Relaxed crystal structures

Ta2Al4C5 (R-3m), relaxed in r2SCAN:
{"group": "R-3m", "cell": {"a": 3.262, "c": 40.14}, "sites": [["Ta", "6c", 0, 0, 0.3631], ["Al", "6c", 0, 0, 0.0873], ["Al", "6c", 0, 0, 0.1897], ["C", "3a", 0, 0, 0], ["C", "6c", 0, 0, 0.1351], ["C", "6c", 0, 0, 0.269]]}

HfAl4C4 (P-3m1), relaxed in r2SCAN:
{"group": "P-3m1", "cell": {"a": 3.326, "c": 21.924}, "sites": [["Hf", "2d", "1/3", "2/3", 0.0608], ["Al", "2c", 0, 0, 0.165], ["Al", "2c", 0, 0, 0.3514], ["Al", "2d", "1/3", "2/3", 0.5454], ["Al", "2d", "1/3", "2/3", 0.7322], ["C", "1a", 0, 0, 0], ["C", "1b", 0, 0, 0.5], ["C", "2c", 0, 0, 0.2531], ["C", "2d", "1/3", "2/3", 0.6328], ["C", "2d", "1/3", "2/3", 0.8768]]}

HfAl4C4 (P-3m1), relaxed in r2SCAN:
{"group": "P-3m1", "cell": {"a": 3.331, "c": 10.936}, "sites": [["Hf", "1a", 0, 0, 0], ["Al", "2d", "1/3", "2/3", 0.79], ["Al", "2d", "1/3", "2/3", 0.4164], ["C", "2d", "1/3", "2/3", 0.1235], ["C", "2d", "1/3", "2/3", 0.6143]]}

Nb3AlC2 (P63/mmc), relaxed in PBEsol:
{"group": "P6_3/mmc", "cell": {"a": 3.095, "c": 19.089}, "sites": [["Nb", "2a", 0, 0, 0], ["Nb", "4f", "1/3", "2/3", 0.1331], ["Al", "2b", 0, 0, 0.25], ["C", "4f", "1/3", "2/3", 0.5689]]}

Hf4Al4C7 (P-3m1), relaxed in r2SCAN:
{"group": "P-3m1", "cell": {"a": 3.308, "c": 18.965}, "sites": [["Hf", "2d", "1/3", "2/3", 0.0701], ["Hf", "2c", 0, 0, 0.2109], ["Al", "2d", "1/3", "2/3", 0.6682], ["Al", "2d", "1/3", "2/3", 0.4515], ["C", "1a", 0, 0, 0], ["C", "2d", "1/3", "2/3", 0.8587], ["C", "2d", "1/3", "2/3", 0.2836], ["C", "2d", "1/3", "2/3", 0.5662]]}
